Relaxed structures from a DFT study of C on Si's site next to interstitial F in Si (Fd-3m)

They can include metastable forms, forms that only their symmetry keeps from distorting, and reference structures, such as a clean host or a free molecule. Many lattices were held, and may come from another functional. Learned potentials proposed many of the starting structures, and made any amorphous part.

A supercell with the defect (1 C, 1 F and 63 Si atoms, charge +1), relaxed in r2SCAN:
65
Lattice="10.8884 0 0 0 0 10.8885 0 -10.8885 0" pbc="T T T"
Si 6.427 -5.083 0.381
Si 0.687 -10.202 0.678
Si 6.114 -10.208 0.69
Si 8.915 -7.563 0.652
Si 8.845 -2.037 0.696
Si 3.418 -7.398 0.768
Si 0.728 -4.761 0.755
Si 3.323 -2.062 0.759
F 5.268 -4.424 1.576
Si 4.76 -8.838 2.044
Si 7.591 -6.23 2.033
Si 10.211 -3.391 2.043
Si 7.434 -0.708 2.05
Si 10.264 -8.847 2.055
Si 2.001 -0.651 2.074
Si 2.208 -5.906 2.256
Si 4.288 -3.354 2.519
Si 3.387 -10.185 3.417
Si 8.827 -10.205 3.408
Si 0.734 -7.423 3.415
Si 6.038 -7.399 3.385
Si 8.847 -4.759 3.39
Si 0.706 -2.086 3.425
C 3.305 -4.705 3.501
Si 6.042 -2.053 3.487
Si 4.551 -5.905 4.597
Si 7.44 -8.796 4.748
Si 2.144 -3.562 4.663
Si 2.025 -8.832 4.779
Si 10.202 -6.121 4.764
Si 7.468 -3.42 4.766
Si 10.209 -0.696 4.776
Si 4.73 -0.643 4.809
Si 0.67 -10.211 6.135
Si 6.128 -10.196 6.122
Si 8.84 -7.488 6.115
Si 3.391 -7.423 6.07
Si 0.708 -4.78 6.098
Si 6.05 -4.757 6.076
Si 3.381 -2.083 6.099
Si 8.837 -2.056 6.122
Si 4.751 -8.841 7.434
Si 7.461 -6.125 7.441
Si 10.245 -3.399 7.449
Si 10.204 -8.844 7.489
Si 2.041 -6.123 7.492
Si 4.761 -3.389 7.482
Si 2.029 -0.695 7.486
Si 7.484 -0.682 7.48
Si 8.857 -10.23 8.838
Si 6.153 -7.555 8.784
Si 3.413 -4.758 8.844
Si 8.89 -4.783 8.804
Si 6.11 -2.036 8.848
Si 3.397 -10.203 8.868
Si 0.69 -7.491 8.853
Si 0.683 -2.056 8.857
Si 4.768 -6.22 10.108
Si 7.547 -3.375 10.146
Si 7.497 -8.885 10.196
Si 10.252 -6.129 10.232
Si 2.036 -3.423 10.225
Si 10.213 -0.683 10.211
Si 2.055 -8.796 10.255
Si 4.756 -0.709 10.258

A supercell with the defect (1 C, 1 F and 63 Si atoms, charge +1), relaxed in HSE06:
65
Lattice="10.8884 0 0 0 0 10.8885 0 -10.8885 0" pbc="T T T"
Si 6.428 -5.086 0.376
Si 0.683 -10.199 0.679
Si 6.113 -10.21 0.692
Si 8.911 -7.559 0.653
Si 8.844 -2.039 0.697
Si 3.418 -7.4 0.769
Si 0.73 -4.761 0.758
Si 3.314 -2.055 0.765
F 5.263 -4.396 1.543
Si 4.759 -8.839 2.046
Si 7.588 -6.227 2.036
Si 10.212 -3.391 2.043
Si 10.262 -8.843 2.056
Si 7.434 -0.71 2.051
Si 1.996 -0.644 2.078
Si 2.213 -5.905 2.259
Si 4.286 -3.353 2.52
Si 3.385 -10.184 3.42
Si 8.827 -10.205 3.408
Si 0.735 -7.423 3.415
Si 6.036 -7.4 3.387
Si 8.847 -4.758 3.392
Si 0.708 -2.088 3.425
C 3.31 -4.71 3.497
Si 6.041 -2.054 3.492
Si 4.548 -5.904 4.594
Si 7.44 -8.797 4.748
Si 2.15 -3.568 4.657
Si 2.024 -8.831 4.782
Si 10.201 -6.122 4.764
Si 7.469 -3.42 4.77
Si 10.21 -0.697 4.776
Si 4.729 -0.643 4.81
Si 0.669 -10.213 6.137
Si 6.128 -10.197 6.123
Si 8.84 -7.489 6.116
Si 3.39 -7.422 6.071
Si 0.711 -4.782 6.095
Si 6.049 -4.758 6.075
Si 3.381 -2.087 6.098
Si 8.837 -2.055 6.125
Si 4.751 -8.842 7.433
Si 7.461 -6.126 7.441
Si 10.25 -3.399 7.446
Si 10.204 -8.844 7.49
Si 2.041 -6.123 7.493
Si 4.762 -3.39 7.482
Si 2.03 -0.696 7.486
Si 7.483 -0.682 7.482
Si 8.856 -10.229 8.84
Si 6.153 -7.557 8.783
Si 3.413 -4.758 8.846
Si 8.896 -4.784 8.8
Si 3.399 -10.205 8.868
Si 0.691 -7.492 8.855
Si 0.684 -2.056 8.859
Si 6.11 -2.038 8.85
Si 4.767 -6.226 10.105
Si 7.555 -3.378 10.139
Si 7.497 -8.884 10.197
Si 10.254 -6.129 10.234
Si 2.036 -3.422 10.227
Si 10.213 -0.684 10.211
Si 2.057 -8.797 10.255
Si 4.755 -0.711 10.261

A supercell with the defect (1 C, 1 F and 63 Si atoms, charge +1), relaxed in PBEsol:
65
Lattice="10.8884 0 0 0 0 10.8885 0 -10.8885 0" pbc="T T T"
Si 6.443 -5.097 0.362
Si 8.916 -7.566 0.65
Si 0.687 -10.201 0.675
Si 6.112 -10.208 0.692
Si 8.845 -2.033 0.698
Si 3.414 -7.393 0.775
Si 0.731 -4.764 0.762
Si 3.319 -2.061 0.761
F 5.261 -4.429 1.56
Si 4.758 -8.838 2.046
Si 7.592 -6.233 2.038
Si 10.212 -3.388 2.042
Si 10.266 -8.847 2.057
Si 7.432 -0.708 2.053
Si 1.999 -0.647 2.079
Si 2.214 -5.899 2.266
Si 4.28 -3.35 2.527
Si 3.385 -10.183 3.42
Si 8.825 -10.202 3.41
Si 0.736 -7.42 3.413
Si 6.031 -7.395 3.389
Si 8.848 -4.756 3.388
Si 0.709 -2.089 3.428
C 3.303 -4.712 3.503
Si 6.042 -2.057 3.489
Si 4.54 -5.899 4.59
Si 7.438 -8.79 4.747
Si 2.149 -3.569 4.657
Si 2.022 -8.831 4.783
Si 10.2 -6.119 4.763
Si 7.468 -3.424 4.769
Si 10.209 -0.697 4.777
Si 4.728 -0.642 4.81
Si 0.668 -10.212 6.138
Si 6.133 -10.196 6.12
Si 8.839 -7.486 6.116
Si 3.394 -7.42 6.069
Si 0.71 -4.78 6.096
Si 6.043 -4.761 6.073
Si 3.378 -2.086 6.095
Si 8.837 -2.058 6.123
Si 4.75 -8.843 7.43
Si 7.459 -6.121 7.442
Si 10.25 -3.399 7.446
Si 10.203 -8.842 7.49
Si 2.042 -6.122 7.493
Si 4.762 -3.387 7.48
Si 2.03 -0.695 7.487
Si 7.485 -0.682 7.48
Si 8.858 -10.23 8.838
Si 6.157 -7.56 8.781
Si 3.415 -4.756 8.844
Si 8.895 -4.782 8.801
Si 6.109 -2.034 8.848
Si 3.397 -10.202 8.869
Si 0.69 -7.49 8.855
Si 0.686 -2.059 8.859
Si 4.763 -6.229 10.104
Si 7.555 -3.371 10.14
Si 7.497 -8.888 10.198
Si 10.253 -6.127 10.235
Si 2.036 -3.427 10.227
Si 10.215 -0.684 10.21
Si 2.058 -8.792 10.258
Si 4.753 -0.709 10.26

A supercell with the defect (1 C, 1 F and 63 Si atoms, charge +1), relaxed in RPBE:
65
Lattice="10.8884 0 0 0 0 10.8885 0 -10.8885 0" pbc="T T T"
Si 6.452 -5.1 0.353
Si 0.684 -10.198 0.676
Si 6.113 -10.209 0.692
Si 8.915 -7.565 0.651
Si 8.845 -2.037 0.697
Si 3.415 -7.397 0.771
Si 0.73 -4.765 0.758
Si 3.314 -2.053 0.763
F 5.274 -4.397 1.547
Si 4.758 -8.839 2.046
Si 7.592 -6.234 2.037
Si 10.212 -3.391 2.043
Si 10.263 -8.847 2.058
Si 7.432 -0.71 2.053
Si 1.994 -0.643 2.08
Si 2.209 -5.907 2.259
Si 4.275 -3.335 2.531
Si 3.384 -10.182 3.42
Si 8.825 -10.205 3.408
Si 0.733 -7.422 3.413
Si 6.034 -7.398 3.389
Si 8.846 -4.757 3.389
Si 0.706 -2.088 3.428
C 3.303 -4.713 3.503
Si 6.041 -2.048 3.493
Si 4.548 -5.907 4.597
Si 7.439 -8.794 4.746
Si 2.145 -3.564 4.662
Si 2.022 -8.83 4.783
Si 10.2 -6.119 4.762
Si 7.466 -3.422 4.768
Si 10.207 -0.696 4.777
Si 4.726 -0.638 4.814
Si 0.669 -10.213 6.137
Si 6.131 -10.194 6.123
Si 8.84 -7.489 6.114
Si 3.393 -7.422 6.072
Si 0.709 -4.781 6.097
Si 6.047 -4.762 6.076
Si 3.378 -2.085 6.098
Si 8.836 -2.057 6.123
Si 4.748 -8.844 7.434
Si 7.461 -6.125 7.441
Si 10.25 -3.398 7.445
Si 10.203 -8.844 7.49
Si 2.042 -6.122 7.494
Si 4.762 -3.389 7.481
Si 2.03 -0.696 7.488
Si 7.483 -0.683 7.482
Si 8.857 -10.23 8.838
Si 6.156 -7.561 8.781
Si 3.415 -4.757 8.845
Si 8.899 -4.786 8.796
Si 6.109 -2.037 8.849
Si 3.398 -10.205 8.87
Si 0.692 -7.492 8.854
Si 0.685 -2.058 8.86
Si 4.765 -6.23 10.103
Si 7.561 -3.374 10.133
Si 7.496 -8.888 10.198
Si 10.254 -6.129 10.234
Si 2.037 -3.426 10.228
Si 10.213 -0.684 10.211
Si 2.059 -8.796 10.257
Si 4.753 -0.711 10.262
